Relaxed structures from a DFT study of these cases:
- an O vacancy with added 2 H near the interface of amorphous HfO2 on amorphous In3GaZn2O8
- an O vacancy near the interface of amorphous HfO2 on amorphous In3GaZn2O8

They can include metastable forms and reference structures, such as a clean host or a free molecule. Learned potentials proposed many of the starting structures, and made any amorphous part.

A periodic cell (Ga10H2Hf40In30O159Zn20), relaxed in r2SCAN:
261
Lattice="11 0 0 0 11 0 0 0 26.6804" pbc="T T T"
O 5.323 3.617 0.139
In 1.716 9.262 0.238
O 4.267 5.955 0.34
Ga 0.854 4.082 0.729
O 3.493 8.371 0.76
O 10.501 5.382 0.928
H 5.048 10.952 0.901
Zn 4.953 1.846 1.048
In 9.609 1.857 0.966
O 0.477 7.739 1.08
O 7.035 5.452 1.462
Zn 6.927 7.493 1.488
O 7.432 9.679 1.463
O 8.907 7.389 1.602
In 9.627 9.414 1.812
O 0.554 2.625 1.906
O 0.692 10.192 1.901
O 1.956 5.051 1.965
In 4.815 9.562 2.046
In 1.825 0.957 2.067
Zn 5.781 4.125 2.088
In 3.65 6.578 2.17
Zn 7.212 0.423 2.307
O 6.36 2.234 2.448
In 8.872 5.279 2.375
Ga 0.733 6.435 2.397
O 9.234 0.417 2.488
O 3.52 2.15 2.458
O 9.101 3.205 2.776
O 5.378 7.676 2.804
O 3.084 10.441 3.027
Zn 3.048 3.833 3.299
O 2.082 7.335 3.329
O 4.635 5.029 3.386
O 5.78 10.727 3.611
O 10.519 5.91 3.674
In 1.507 9.243 3.743
Zn 4.255 0.91 3.862
Zn 7.627 2.472 3.929
O 10.263 9.108 3.918
In 10.975 3.414 3.989
O 0.683 1.289 4.252
O 7.923 5.643 4.285
In 9.922 0.159 4.53
In 5.796 6.54 4.642
In 9.249 7.383 4.693
O 1.854 3.954 4.784
O 7.984 0.714 4.938
O 7.287 8.097 4.873
In 6.638 9.933 5.359
O 3.493 1.368 5.519
O 7.033 3.107 5.679
O 9.795 3.66 5.664
O 3.846 6.901 5.668
O 1.852 9.275 5.791
Ga 8.089 4.647 5.879
In 1.533 1.188 6.233
In 2.601 5.269 6.221
O 6.308 5.508 6.375
O 4.744 9.705 6.373
O 10.667 0.052 6.52
Ga 3.366 8.449 6.541
O 9.897 7.94 6.576
Ga 4.246 0.412 6.92
In 7.623 1.442 6.949
Zn 5.482 3.592 6.878
Zn 0.318 9.176 6.991
O 7.486 10.364 7.221
O 5.564 1.57 7.422
O 3.807 4.232 7.509
O 8.808 5.313 7.476
O 1.004 5.542 7.472
In 10.573 3.986 7.684
O 2.715 0.31 7.908
O 0.845 2.268 7.93
Ga 9.134 7.056 7.956
O 9.067 2.326 8.092
Zn 6.35 6.067 8.179
O 2.855 8.082 8.286
In 10.303 0.578 8.566
O 6.323 4.078 8.809
O 7.524 7.563 8.757
O 0.491 9.761 8.87
Zn 1.461 6.724 8.974
In 7.022 9.688 9.105
O 10.408 7.021 9.296
Zn 5.413 1.317 9.431
Zn 2.125 1.936 9.358
In 2.632 9.803 9.517
In 4.301 4.459 9.561
O 4.962 10.382 9.598
O 7.279 1.191 9.72
O 9.051 10.026 9.743
In 8.007 3.354 9.757
O 10.041 4.24 9.809
O 5.263 6.427 9.825
O 3.978 2.441 9.893
O 2.636 5.643 10.239
Ga 10.507 8.795 10.264
O 10.431 1.201 10.521
O 2.308 0.453 10.745
O 1.336 8.012 10.716
Ga 9.794 5.906 10.788
In 6.999 7.064 11.005
In 3.743 7.207 11.082
O 1.646 2.96 11.198
O 7.996 5.258 11.169
O 6.637 9.093 11.176
In 8.532 0.561 11.261
O 9.158 7.659 11.34
In 10.599 3.032 11.596
O 3.536 9.157 11.609
Ga 5.141 10.129 11.567
O 8.489 2.69 11.773
Zn 0.76 0.381 11.852
In 3.551 1.919 11.937
O 4.046 4.073 12.094
In 2.022 4.791 12.115
O 10.801 9.689 12.083
O 5.425 0.889 12.237
O 10.862 5.243 12.188
O 5.371 6.768 12.535
In 1.339 8.345 12.794
Zn 8.047 4.215 12.902
O 8.065 10.695 13.05
In 9.123 8.792 13.109
O 10.803 1.502 13.156
O 2.56 6.584 13.214
Ga 4.976 5.106 13.258
O 2.595 0.989 13.572
O 5.201 9.853 13.685
O 6.392 4.099 13.792
O 10.703 7.509 13.891
O 1.214 3.924 13.965
Zn 5.857 8.042 13.984
O 7.709 7.688 14.064
Hf 6.352 0.42 14.217
Zn 3.373 10.364 14.336
O 9.194 4.595 14.414
Hf 10.971 5.592 14.388
Zn 9.764 0.712 14.678
Hf 1.167 2.027 14.689
O 2.232 8.768 14.688
O 4.309 5.292 14.999
O 5.186 1.929 15.085
Hf 3.128 6.978 15.35
O 8.067 0.429 15.401
O 0.466 10.934 15.378
Zn 8.279 6.71 15.565
O 10.417 2.419 15.673
O 4.884 7.973 15.673
Hf 5.809 3.892 15.763
O 1.479 5.903 15.853
O 2.452 2.384 16.222
O 5.845 10.768 16.186
O 9.988 5.954 16.266
O 3.101 10.726 16.29
O 7.472 2.797 16.371
Hf 9.239 3.863 16.428
O 6.943 5.444 16.378
Hf 1.354 9.728 16.655
Hf 4.328 1.212 16.842
O 7.624 7.942 17.042
Hf 5.796 8.937 17.201
Hf 7.772 0.911 17.321
O 4.657 3.406 17.345
O 2.501 7.821 17.295
O 10.792 8.287 17.374
O 0.117 4.108 17.598
Hf 0.639 6.421 17.672
O 9.465 10.674 17.656
Hf 1.993 3.313 17.907
O 8.605 4.635 18.222
O 5.93 1.28 18.321
O 9.215 2.066 18.259
Hf 7.058 6.012 18.345
Hf 9.027 8.798 18.326
O 5.293 7.377 18.424
O 4.475 9.898 18.524
O 7.211 10.024 18.524
O 1.273 10.655 18.464
O 3.341 1.886 18.667
O 2.181 5.171 18.727
O 0.866 2.119 19.106
Hf 10.465 0.548 19.226
Hf 5.21 2.999 19.442
Hf 10.028 3.661 19.433
O 5.969 4.807 19.355
Hf 3.588 8.129 19.354
O 10.662 5.856 19.508
O 8.337 7.171 19.479
O 1.464 7.693 19.725
O 9.984 9.467 20.001
Hf 5.894 10.708 20.035
Hf 2.485 0.648 20.058
O 6.78 2.421 20.536
Hf 1.518 5.758 20.646
O 4.495 1.043 20.707
O 9.808 1.92 20.711
O 3.607 6.59 20.69
O 2.712 9.683 20.715
O 8.693 4.469 20.75
O 5.092 9.04 20.895
O 0.628 0.158 20.991
O 0.472 3.978 21.025
Hf 9.286 6.321 21.13
O 4.254 3.708 21.153
Hf 0.696 9.053 21.176
O 7.333 10.666 21.383
O 2.278 1.916 21.661
O 0.091 6.957 21.885
Hf 7.465 3.454 22.016
Hf 0.307 2.123 22.067
O 8.009 7.592 22.063
Hf 4.368 5.49 22.268
O 6.388 5.166 22.412
O 2.24 5.584 22.548
Hf 4.118 2.163 22.614
Hf 3.908 9.105 22.562
Hf 8.216 9.502 22.625
O 1.959 8.532 22.792
O 10.221 9.389 22.785
O 4.251 0.013 23.074
O 8.847 5.362 23.084
O 4.83 7.376 23.239
O 6.157 2.291 23.304
O 8.863 2.582 23.296
O 0.539 0.677 23.701
O 4.082 4.033 23.707
O 0.394 3.247 23.793
Hf 7.24 6.58 23.783
Hf 1.344 6.852 23.823
O 7.292 8.63 24.239
O 8.571 10.877 24.261
O 3.038 1.768 24.363
Hf 9.704 4.198 24.541
Hf 7.519 1.678 24.706
Hf 10.505 10.236 24.68
O 3.687 9.196 24.828
O 10.937 5.886 24.915
O 5.741 5.854 25.018
O 2.835 6.314 25.014
Hf 4.034 0.17 25.143
O 6.059 0.153 25.162
Hf 1.135 1.906 25.25
O 0.587 8.489 25.207
O 8.006 3.496 25.486
O 8.406 6.246 25.496
Hf 4.492 7.473 25.621
Hf 3.884 4.455 25.676
Hf 7.368 9.838 26.047
O 10.814 0.571 26.183
O 10.589 3.143 26.197
O 2.192 3.519 26.243
O 9.34 9.13 26.217
H 4.337 1.625 26.304
Zn 6.902 4.864 26.305
Hf 10.058 7.098 26.369
O 2.361 0.261 26.466
O 6.084 8.32 26.541
O 7.95 0.958 26.644

A periodic cell (Ga10H2Hf40In30O159Zn20, charge +2), relaxed in r2SCAN:
261
Lattice="11 0 0 0 11 0 0 0 26.6804" pbc="T T T"
In 1.701 9.283 0.248
O 4.839 3.047 0.25
O 4.316 5.769 0.291
H 4.609 0.29 0.737
Zn 5.993 1.346 0.733
Ga 0.729 4.13 0.715
O 3.516 8.357 0.664
H 4.126 2.727 0.882
O 10.377 5.441 0.873
In 9.571 1.836 0.987
O 0.343 7.819 1.117
O 6.801 10.036 1.266
O 6.951 5.251 1.429
Zn 6.807 7.346 1.492
O 8.737 7.454 1.652
In 9.777 9.334 1.798
O 0.462 2.662 1.885
O 1.856 5.098 1.932
O 0.757 10.249 1.908
In 4.816 9.591 2.025
Zn 5.676 3.939 2.119
In 3.639 6.529 2.07
In 1.783 1.05 2.255
O 9.198 0.256 2.429
O 3.427 2.298 2.413
In 8.811 5.281 2.367
Ga 0.704 6.497 2.416
O 6.267 2.111 2.597
Zn 7.28 0.214 2.788
O 9.05 3.188 2.757
O 5.329 7.642 2.759
O 3.134 10.497 2.967
O 2.114 7.384 3.228
Zn 2.955 3.902 3.343
O 4.595 5.014 3.345
O 10.481 5.913 3.644
Zn 4.387 1.109 3.71
O 5.697 10.628 3.749
In 1.611 9.276 3.769
O 10.331 9.071 3.91
Zn 7.64 2.532 3.958
In 10.916 3.461 3.992
O 0.646 1.314 4.22
O 7.882 5.626 4.26
In 9.944 0.098 4.548
In 5.743 6.514 4.621
In 9.223 7.383 4.694
O 1.786 3.954 4.837
O 7.256 8.082 4.804
O 7.99 0.676 4.871
O 3.484 1.321 5.403
In 6.589 9.846 5.481
O 7.019 3.099 5.69
O 9.745 3.676 5.656
O 3.816 6.876 5.662
O 1.865 9.222 5.805
Ga 8.045 4.666 5.891
In 1.546 1.288 6.216
In 2.581 5.26 6.278
O 6.279 5.509 6.364
O 10.714 0.076 6.502
O 4.733 9.661 6.474
O 9.861 7.987 6.561
Ga 3.362 8.405 6.586
Ga 4.213 0.411 6.843
In 7.617 1.438 6.942
Zn 5.466 3.575 6.901
Zn 0.325 9.183 6.994
O 7.54 10.366 7.231
O 5.549 1.537 7.376
O 3.787 4.2 7.531
O 8.791 5.351 7.458
O 0.97 5.576 7.481
In 10.547 4.012 7.684
O 2.704 0.353 7.867
O 0.844 2.315 7.919
Ga 9.119 7.093 7.953
O 9.066 2.328 8.072
Zn 6.353 6.07 8.18
O 2.857 8.07 8.326
In 10.316 0.588 8.555
O 7.503 7.588 8.739
O 6.323 4.074 8.786
O 0.501 9.773 8.862
Zn 1.44 6.734 9.006
In 7.02 9.706 9.125
O 10.39 7.041 9.288
Zn 5.395 1.299 9.393
Zn 2.128 1.972 9.354
In 2.645 9.836 9.497
In 4.313 4.459 9.589
O 4.944 10.376 9.606
O 7.267 1.183 9.688
O 9.061 10.035 9.737
In 8.001 3.356 9.752
O 10.028 4.254 9.797
O 5.275 6.42 9.83
O 3.989 2.44 9.889
O 2.644 5.657 10.238
Ga 10.512 8.808 10.269
O 10.434 1.217 10.505
O 2.311 0.473 10.732
O 1.313 8.01 10.722
Ga 9.789 5.921 10.783
In 7.001 7.077 11.017
In 3.752 7.23 11.06
In 8.531 0.573 11.241
O 1.658 2.975 11.191
O 7.992 5.265 11.157
O 6.63 9.104 11.178
O 9.152 7.669 11.342
In 10.608 3.046 11.576
O 3.517 9.168 11.62
Ga 5.131 10.132 11.579
Zn 0.76 0.393 11.83
O 8.495 2.694 11.757
In 3.567 1.921 11.934
O 4.066 4.085 12.073
In 2.038 4.807 12.108
O 10.806 9.708 12.087
O 5.437 0.889 12.243
O 10.87 5.251 12.173
O 5.375 6.792 12.541
In 1.358 8.373 12.794
Zn 8.065 4.223 12.886
O 8.066 10.707 13.028
O 10.831 1.522 13.145
In 9.13 8.807 13.107
Ga 4.999 5.117 13.236
O 2.574 6.603 13.22
O 2.63 1.001 13.59
O 5.206 9.852 13.691
O 6.41 4.108 13.779
O 10.716 7.526 13.883
O 1.243 3.948 13.959
Zn 5.861 8.045 14.02
O 7.716 7.708 14.069
Hf 6.378 0.403 14.205
O 9.208 4.616 14.395
Hf 10.988 5.61 14.361
Zn 3.391 10.372 14.366
Zn 9.792 0.734 14.653
Hf 1.193 2.051 14.674
O 2.236 8.785 14.713
O 4.341 5.296 14.986
O 5.217 1.931 15.075
Hf 3.164 6.977 15.318
O 8.113 0.381 15.388
O 0.514 10.983 15.385
Zn 8.292 6.72 15.551
O 10.43 2.435 15.658
Hf 5.838 3.891 15.737
O 4.895 7.995 15.716
O 1.504 5.925 15.832
O 2.481 2.368 16.226
O 5.87 10.76 16.196
O 7.503 2.78 16.34
O 10.005 5.955 16.255
Hf 9.248 3.872 16.398
O 6.995 5.42 16.371
O 3.161 10.687 16.355
Hf 1.355 9.743 16.64
Hf 4.362 1.219 16.812
O 7.647 7.932 17.058
Hf 7.838 0.898 17.291
O 4.676 3.428 17.346
O 2.527 7.807 17.308
O 10.833 8.27 17.332
Hf 5.85 8.954 17.264
O 0.154 4.111 17.58
Hf 0.624 6.383 17.626
O 9.564 10.662 17.644
Hf 2.023 3.289 17.909
O 8.646 4.618 18.215
O 5.97 1.297 18.282
O 9.239 2.036 18.28
Hf 7.086 5.994 18.336
Hf 9.085 8.794 18.307
O 5.304 7.31 18.397
O 7.287 10.058 18.506
O 1.378 10.6 18.503
O 3.384 1.859 18.672
O 2.208 5.178 18.713
O 4.618 9.8 18.75
O 0.887 2.089 19.071
Hf 3.511 8.064 19.164
Hf 10.513 0.509 19.258
Hf 5.212 2.985 19.391
Hf 10.077 3.638 19.404
O 6.076 4.747 19.415
O 10.684 5.848 19.509
O 8.359 7.158 19.461
O 1.461 7.702 19.752
O 10.116 9.388 19.95
Hf 2.607 0.553 20.058
Hf 6.213 10.976 20.125
O 6.786 2.253 20.495
Hf 1.53 5.752 20.61
O 3.678 6.653 20.621
O 4.552 1.05 20.75
O 9.893 1.922 20.709
O 8.748 4.445 20.747
O 2.951 9.581 20.756
O 0.74 0.103 21.004
O 0.535 3.97 21.007
O 4.261 3.7 21.094
Hf 9.304 6.33 21.111
O 7.951 10.891 21.059
Hf 0.737 9.026 21.208
O 2.321 1.898 21.641
O 5.808 9.566 21.61
Hf 7.47 3.424 21.905
O 0.104 6.961 21.904
Hf 0.37 2.115 22.04
O 7.996 7.604 22.017
Hf 4.402 5.503 22.136
O 6.412 5.14 22.332
O 2.287 5.639 22.501
Hf 8.011 9.559 22.475
Hf 4.093 2.202 22.609
Hf 4.05 9.161 22.584
O 10.081 9.392 22.764
O 1.996 8.561 22.853
O 4.024 0.108 23.143
O 8.854 5.42 23.063
O 6.154 2.261 23.226
O 8.852 2.601 23.229
O 4.865 7.311 23.219
O 4.067 4.082 23.608
O 0.544 0.663 23.714
Hf 7.189 6.592 23.684
O 0.39 3.236 23.771
Hf 1.342 6.872 23.766
O 7.12 8.644 24.171
O 8.438 10.871 24.239
Hf 9.707 4.21 24.467
Hf 7.521 1.741 24.613
O 3.159 1.966 24.563
Hf 10.41 10.236 24.606
O 3.872 9.197 24.774
O 10.909 5.915 24.884
O 5.72 5.728 24.964
O 2.808 6.273 25.018
Hf 3.961 0.185 25.161
O 0.502 8.511 25.231
O 5.984 0.293 25.266
Hf 1.067 1.898 25.28
O 7.905 3.614 25.323
O 8.347 6.372 25.451
Hf 3.747 4.382 25.551
Hf 4.514 7.381 25.554
Hf 7.255 9.752 25.938
O 10.677 0.592 26.155
O 10.492 3.158 26.164
O 2.044 3.596 26.214
Zn 7.001 5.038 26.24
O 2.261 0.255 26.313
Hf 10.012 7.115 26.301
O 9.22 9.178 26.266
O 6.154 8.11 26.486
O 7.818 1.253 26.642

A periodic cell (Ga10H2Hf40In30O159Zn20, charge +2), relaxed in r2SCAN:
261
Lattice="11 0 0 0 11 0 0 0 26.6804" pbc="T T T"
O 7.839 1.177 0.001
O 5.136 3.178 0.126
In 1.766 9.261 0.249
O 4.331 5.786 0.309
Zn 5.984 1.488 0.679
Ga 0.804 4.109 0.722
O 3.578 8.374 0.716
H 4.739 0.295 0.822
O 10.444 5.419 0.896
In 9.602 1.84 0.983
O 0.401 7.792 1.118
O 6.937 9.865 1.328
O 6.99 5.297 1.419
H 3.738 2.525 1.528
Zn 6.855 7.395 1.451
O 8.8 7.429 1.656
In 9.82 9.313 1.823
O 0.502 2.663 1.927
O 0.815 10.175 1.942
Zn 5.675 3.982 1.997
O 1.907 5.079 1.969
In 4.87 9.605 2.037
In 3.685 6.562 2.078
In 1.73 0.994 2.291
O 9.267 0.256 2.44
O 3.377 2.347 2.419
In 8.837 5.277 2.356
Ga 0.738 6.482 2.417
O 6.183 2.102 2.641
Zn 7.334 0.192 2.727
O 9.044 3.173 2.739
O 5.382 7.644 2.775
O 3.177 10.557 3.01
O 4.63 5.005 3.327
O 2.149 7.36 3.258
Zn 2.96 4.024 3.421
Zn 4.526 1.118 3.726
O 10.529 5.87 3.656
O 5.776 10.598 3.741
In 1.686 9.255 3.82
Zn 7.627 2.506 3.932
O 10.379 9.055 3.935
In 10.916 3.469 3.989
O 0.674 1.306 4.227
O 7.925 5.62 4.253
In 9.978 0.079 4.579
In 5.788 6.505 4.615
In 9.274 7.358 4.711
O 8.025 0.665 4.868
O 1.805 3.874 4.909
O 7.304 8.052 4.855
O 3.551 1.381 5.354
In 6.649 9.832 5.49
O 7.045 3.079 5.673
O 9.769 3.665 5.665
O 3.863 6.85 5.72
Ga 8.066 4.648 5.872
O 1.917 9.132 5.858
In 1.595 1.417 6.199
In 2.609 5.246 6.328
O 6.293 5.466 6.344
O 10.784 0.108 6.518
O 4.764 9.668 6.452
O 9.894 8.02 6.563
Ga 3.433 8.379 6.655
Ga 4.248 0.427 6.791
In 7.653 1.44 6.936
Zn 5.488 3.558 6.895
Zn 0.356 9.209 7.004
O 7.584 10.373 7.239
O 5.584 1.528 7.372
O 8.802 5.389 7.422
O 3.804 4.154 7.549
O 0.97 5.606 7.472
In 10.537 4.039 7.703
O 2.724 0.397 7.785
O 0.871 2.375 7.921
Ga 9.118 7.136 7.942
O 9.086 2.329 8.084
Zn 6.438 6.043 8.151
O 2.976 8.081 8.448
In 10.354 0.597 8.57
O 7.508 7.618 8.718
O 6.364 4.042 8.773
O 0.557 9.768 8.882
Zn 1.382 6.711 9.032
In 7.055 9.736 9.141
O 10.369 7.051 9.283
Zn 5.418 1.31 9.394
Zn 2.102 2.094 9.396
In 2.68 9.981 9.436
In 4.369 4.442 9.608
O 4.933 10.395 9.59
O 7.288 1.145 9.709
O 9.107 10.045 9.741
In 8.022 3.339 9.776
O 10.024 4.271 9.804
O 5.336 6.39 9.76
O 4.006 2.438 9.895
O 2.679 5.648 10.188
Ga 10.533 8.802 10.29
O 10.459 1.254 10.51
O 2.295 0.544 10.715
In 3.747 7.37 10.673
Ga 9.775 5.937 10.796
O 1.271 7.892 10.759
In 6.983 7.081 11.053
O 1.656 3.032 11.183
O 7.979 5.274 11.162
O 6.591 9.103 11.151
In 8.58 0.581 11.268
O 9.137 7.685 11.341
In 10.617 3.074 11.633
O 3.472 9.179 11.561
Ga 5.103 10.141 11.581
O 8.498 2.703 11.776
Zn 0.775 0.396 11.856
In 3.564 1.952 11.949
O 4.058 4.098 12.063
In 2.045 4.868 12.083
O 10.829 9.7 12.079
O 5.421 0.901 12.231
O 10.862 5.267 12.174
O 5.24 6.83 12.457
In 1.36 8.345 12.806
Zn 8.086 4.252 12.908
O 8.054 10.685 13.025
In 9.124 8.801 13.122
O 10.793 1.506 13.15
Ga 4.985 5.161 13.208
O 2.282 6.499 13.431
O 2.583 0.988 13.553
O 6.404 4.158 13.748
O 5.171 9.857 13.656
O 1.212 3.91 13.929
O 10.677 7.564 13.932
O 7.663 7.658 13.996
Zn 5.806 8.034 13.951
Hf 6.355 0.409 14.196
O 9.249 4.645 14.396
Hf 0.061 5.646 14.383
Zn 3.363 10.376 14.354
Zn 9.768 0.727 14.683
Hf 1.169 2.047 14.678
O 2.237 8.775 14.724
O 5.207 1.941 15.05
O 4.332 5.311 14.965
O 8.073 0.4 15.389
Hf 3.12 6.951 15.371
O 0.469 10.952 15.379
Zn 8.299 6.715 15.504
O 10.416 2.429 15.67
Hf 5.833 3.902 15.711
O 4.878 7.979 15.666
O 1.518 5.84 15.945
O 2.464 2.398 16.21
O 5.831 10.766 16.163
O 7.498 2.798 16.334
O 6.99 5.433 16.349
O 10.017 5.979 16.267
O 3.101 10.744 16.309
Hf 9.252 3.896 16.395
Hf 1.347 9.742 16.636
Hf 4.34 1.236 16.808
O 7.637 7.941 17.02
Hf 5.809 8.936 17.182
Hf 7.792 0.918 17.3
O 4.689 3.416 17.312
O 2.52 7.82 17.335
O 10.807 8.294 17.375
O 0.111 4.099 17.61
O 9.494 10.669 17.648
Hf 0.618 6.42 17.686
Hf 1.988 3.314 17.897
O 8.611 4.62 18.218
O 5.94 1.284 18.293
O 9.219 2.043 18.277
Hf 7.071 6.007 18.313
Hf 9.033 8.799 18.308
O 5.293 7.368 18.401
O 7.229 10.031 18.505
O 1.295 10.64 18.482
O 4.496 9.875 18.557
O 3.357 1.899 18.661
O 2.188 5.155 18.757
O 0.88 2.109 19.114
Hf 10.478 0.532 19.228
Hf 3.552 8.113 19.257
Hf 5.22 3.005 19.387
Hf 10.034 3.637 19.417
O 5.977 4.817 19.351
O 10.666 5.832 19.523
O 8.35 7.161 19.457
O 1.434 7.68 19.727
Hf 2.513 0.627 20.039
O 9.984 9.452 20.019
Hf 5.942 10.731 20.028
O 6.786 2.415 20.501
Hf 1.513 5.745 20.64
O 4.513 1.033 20.712
O 9.822 1.9 20.716
O 3.608 6.643 20.686
O 2.753 9.646 20.706
O 8.721 4.464 20.752
O 0.661 0.144 21.002
O 0.48 3.956 21.047
O 5.215 9.101 20.984
O 4.251 3.689 21.11
Hf 9.296 6.324 21.104
Hf 0.715 9.042 21.171
O 7.423 10.747 21.351
O 2.301 1.886 21.691
O 0.088 6.954 21.902
Hf 7.479 3.447 21.956
O 8.018 7.604 22.038
Hf 0.325 2.11 22.053
Hf 4.386 5.469 22.172
O 6.403 5.164 22.341
O 2.262 5.588 22.537
Hf 3.944 9.074 22.519
Hf 4.122 2.165 22.588
Hf 8.237 9.518 22.568
O 1.977 8.518 22.804
O 10.232 9.409 22.817
O 4.173 0.009 23.091
O 8.835 5.379 23.094
O 8.912 2.563 23.248
O 6.186 2.271 23.276
O 4.867 7.315 23.262
O 4.08 4.034 23.63
Hf 7.199 6.589 23.712
O 0.596 0.655 23.754
O 0.443 3.222 23.801
Hf 1.358 6.84 23.795
O 7.219 8.678 24.148
O 8.551 10.871 24.306
O 3.198 1.869 24.518
Hf 9.754 4.179 24.475
Hf 7.561 1.716 24.624
Hf 10.508 10.244 24.696
O 3.769 9.15 24.798
O 10.917 5.897 24.896
O 5.737 5.704 24.968
O 2.816 6.266 25.037
Hf 4.018 0.108 25.114
O 6.025 0.241 25.28
Hf 1.158 1.894 25.292
O 0.56 8.493 25.253
O 7.999 3.553 25.379
O 8.356 6.369 25.479
Hf 4.504 7.359 25.544
Hf 3.902 4.304 25.613
Hf 7.319 9.751 25.974
O 10.782 0.586 26.229
O 10.573 3.147 26.189
Zn 6.993 4.943 26.238
O 2.163 3.527 26.282
Hf 10.035 7.092 26.325
O 9.289 9.165 26.298
O 2.359 0.242 26.359
O 6.174 8.118 26.416
